Relaxed structures from a DFT study of these cases:
- the reaction Cd* + F* + HCl(g) → CdCl* + HF(g) at a top Cd atom (originally bonded to 7 F) on CdF2(111)
- the reaction CdCl* + F* → Cd vacancy + CdFCl(g) at a top Cd atom (originally bonded to 7 F) on CdF2(111)
- the reaction Cd* + 2 F* → Cd vacancy + CdF2(g) at a top Cd atom (originally bonded to 7 F) on CdF2(111)
- the reaction Cd* + 2 F* + HCl(g) → Cd vacancy + CdFCl(g) + HF(g) at a top Cd atom (originally bonded to 7 F) on CdF2(111)
- the etch reaction CdF2(s) + HCl(g) → CdFCl(g) + HF(g) of bulk CdF2 (Fm-3m)
- the reaction Cd* + F* + SiCl4(g) → CdCl* + SiFCl3(g) at a top Cd atom (originally bonded to 7 F) on CdF2(111)
- the reaction Cd* + 2 F* + SiCl4(g) → Cd vacancy + CdFCl(g) + SiFCl3(g) at a top Cd atom (originally bonded to 7 F) on CdF2(111)
- a top Cd atom (originally bonded to 7 F) carrying 1 Cl (the surface has 1 F fewer) on CdF2(111)

They can include metastable forms and reference structures, such as a clean host or a free molecule. Learned potentials proposed many of the starting structures, and made any amorphous part.

A slab (36 Cd, 1 Cl and 71 F atoms), relaxed in r2SCAN+rVV10 with the first 24 atoms held:
108
Lattice="13.1402 0 0 6.5701 11.3798 0 0 0 27.5" pbc="T T F"
F 0 -0.001 6.001
F 6.57 0 6.001
F 3.285 1.897 6.001
F 9.856 1.896 6
F 6.569 3.794 6.001
F 13.14 3.795 6.001
F 3.284 5.689 6.001
F 9.854 5.689 6.001
F 6.571 7.588 6.001
F 13.14 7.586 6.001
F 9.855 9.484 6
F 16.425 9.484 6.001
Cd 2.191 0 6.79
Cd 8.761 0 6.79
Cd 5.476 1.897 6.79
Cd 12.045 1.897 6.79
Cd 2.19 3.793 6.79
Cd 8.761 3.793 6.791
Cd 5.476 5.689 6.791
Cd 12.046 5.69 6.79
Cd 8.76 7.586 6.79
Cd 15.331 7.586 6.79
Cd 5.476 9.483 6.79
Cd 12.046 9.483 6.789
F 4.382 0.002 7.565
F 7.668 1.896 7.565
F 14.233 1.896 7.563
F 4.383 3.799 7.57
F 10.95 3.794 7.565
F 7.66 5.688 7.571
F 14.235 5.69 7.566
F 4.383 7.58 7.57
F 10.949 7.587 7.564
F 7.669 9.486 7.568
F 14.236 9.48 7.563
F 17.521 11.378 7.565
F 2.195 0.009 9.115
F 5.476 1.903 9.114
F 12.043 1.897 9.113
F 2.195 3.796 9.114
F 8.755 3.794 9.118
F 5.476 5.69 9.135
F 12.037 5.689 9.116
F 8.756 7.581 9.115
F 15.335 7.584 9.115
F 5.474 9.475 9.113
F 12.047 9.484 9.112
F 15.335 11.372 9.114
Cd 4.383 0.004 9.888
Cd 1.096 1.9 9.888
Cd 7.667 1.893 9.888
Cd 4.382 3.798 9.905
Cd 10.946 3.792 9.889
Cd 7.659 5.69 9.908
Cd 14.231 5.689 9.886
Cd 4.382 7.582 9.907
Cd 10.948 7.587 9.888
Cd 7.669 9.487 9.887
Cd 14.236 9.479 9.888
Cd 17.522 11.376 9.888
F 6.573 0.002 10.661
F 3.291 1.907 10.675
F 9.853 1.896 10.664
F 6.575 3.779 10.689
F 13.142 3.793 10.66
F 9.844 5.689 10.677
F 16.41 5.689 10.686
F 6.578 7.602 10.687
F 13.141 7.584 10.66
F 9.854 9.484 10.659
F 16.43 9.474 10.676
F 6.569 11.378 10.659
F 10.951 0.002 12.205
F 1.092 1.891 12.203
F 7.678 1.875 12.222
F 4.392 3.819 12.238
F 10.957 3.791 12.204
F 7.634 5.692 12.237
F 14.207 5.689 12.217
F 4.397 7.562 12.237
F 10.954 7.592 12.204
F 7.679 9.511 12.219
F 14.228 9.486 12.205
F 10.95 11.377 12.204
Cd 13.143 0.018 12.993
Cd 3.287 1.902 12.993
Cd 9.869 1.884 12.994
Cd 6.604 3.732 13.016
Cd 13.124 3.789 12.991
Cd 9.848 5.691 12.994
Cd 16.353 5.691 13.015
Cd 13.122 7.592 12.99
Cd 6.606 7.651 13.014
Cd 9.868 9.499 12.994
Cd 16.427 9.477 12.994
Cd 13.144 11.363 12.993
F 2.201 0.017 13.779
F 5.474 1.86 13.774
F 12.045 1.897 13.782
F 8.796 3.778 13.77
F 15.294 3.777 13.771
F 12.029 5.695 13.776
F 8.794 7.607 13.77
F 15.297 7.606 13.77
F 12.046 9.486 13.786
F 18.616 9.52 13.775
F 15.34 11.366 13.779
Cl 5.473 5.691 14.431

A molecule (1 Cd, 1 Cl and 1 F atoms), relaxed in r2SCAN+rVV10:
3
pbc="F F F"
Cd -0.068 0.048 0.069
F -1.306 0.896 1.277
Cl 1.374 -0.945 -1.345
